Relaxed structures: P63/mmc Ti3AlC2(0001) on P63/mmc C(0001)

7 cells of Ti3AlC2(0001) on 12 of C(0001), with [1-540] along [1-100]; the film is strained by +4.9% and +4.9% in the plane and −2.6% along its normal. The learned potential PET-MAD placed the film on the substrate, for up to three pairs of terminations. DFT then relaxed up to 6 Å on each side of the interface, with the rest of the substrate held and the rest of the film rigid, and the same atoms of each slab alone.

The strained slab of P63/mmc Ti3AlC2(0001) alone (14 Al, 28 C and 42 Ti atoms), relaxed in r2SCAN+rVV10:
84
Lattice="0 8.5078 0 -7.368 -4.2539 0 0 0 28.8" pbc="T T F"
Ti -6.227 -3.065 6.47
Ti -4.122 -0.634 6.47
Ti -7.28 -0.026 6.47
Ti -2.017 1.797 6.47
Ti -5.175 2.405 6.47
Ti -3.07 4.836 6.47
Ti -0.964 7.266 6.47
C -5.878 -1.236 7.395
C -0.615 0.588 7.395
C -3.773 1.195 7.395
C -6.93 1.803 7.395
C -1.668 3.626 7.395
C -4.825 4.234 7.395
C -2.72 6.665 7.395
Ti -4.474 -2.45 8.731
Ti -2.369 -0.019 8.731
Ti -5.527 0.589 8.731
Ti -0.264 2.412 8.731
Ti -3.421 3.02 8.731
Ti -6.579 3.627 8.731
Ti -1.316 5.45 8.731
C -6.227 -3.057 9.984
C -4.121 -0.626 9.984
C -7.279 -0.019 9.984
C -2.016 1.804 9.984
C -5.174 2.412 9.984
C -3.069 4.843 9.984
C -0.964 7.274 9.984
Ti -5.875 -1.234 11.009
Ti -0.613 0.589 11.009
Ti -3.77 1.197 11.009
Ti -6.928 1.805 11.009
Ti -1.665 3.628 11.009
Ti -4.823 4.236 11.009
Ti -2.718 6.666 11.009
Al -4.472 -2.448 13.25
Al -2.367 -0.017 13.25
Al -5.525 0.591 13.25
Al -0.262 2.414 13.25
Al -3.42 3.022 13.25
Al -6.577 3.629 13.25
Al -1.314 5.453 13.25
Ti -5.876 -1.232 15.493
Ti -0.613 0.592 15.493
Ti -3.77 1.199 15.493
Ti -6.928 1.807 15.493
Ti -1.665 3.63 15.493
Ti -4.823 4.238 15.493
Ti -2.718 6.668 15.493
C -6.226 -3.054 16.517
C -4.121 -0.623 16.517
C -7.278 -0.016 16.517
C -2.015 1.808 16.517
C -5.173 2.415 16.517
C -3.068 4.846 16.517
C -0.963 7.277 16.517
Ti -4.473 -2.448 17.773
Ti -2.368 -0.017 17.773
Ti -5.526 0.591 17.773
Ti -0.263 2.414 17.773
Ti -3.421 3.022 17.773
Ti -6.578 3.629 17.773
Ti -1.315 5.452 17.773
C -5.875 -1.231 19.038
C -0.612 0.592 19.038
C -3.77 1.2 19.038
C -6.927 1.807 19.038
C -1.664 3.63 19.038
C -4.822 4.238 19.038
C -2.717 6.669 19.038
Ti -6.225 -3.054 20.064
Ti -4.12 -0.623 20.064
Ti -7.278 -0.016 20.064
Ti -2.015 1.807 20.064
Ti -5.173 2.415 20.064
Ti -3.068 4.846 20.064
Ti -0.962 7.277 20.064
Al -4.463 -2.446 22.253
Al -2.358 -0.015 22.253
Al -5.516 0.593 22.253
Al -0.253 2.416 22.253
Al -3.411 3.024 22.253
Al -6.568 3.632 22.253
Al -1.305 5.455 22.253
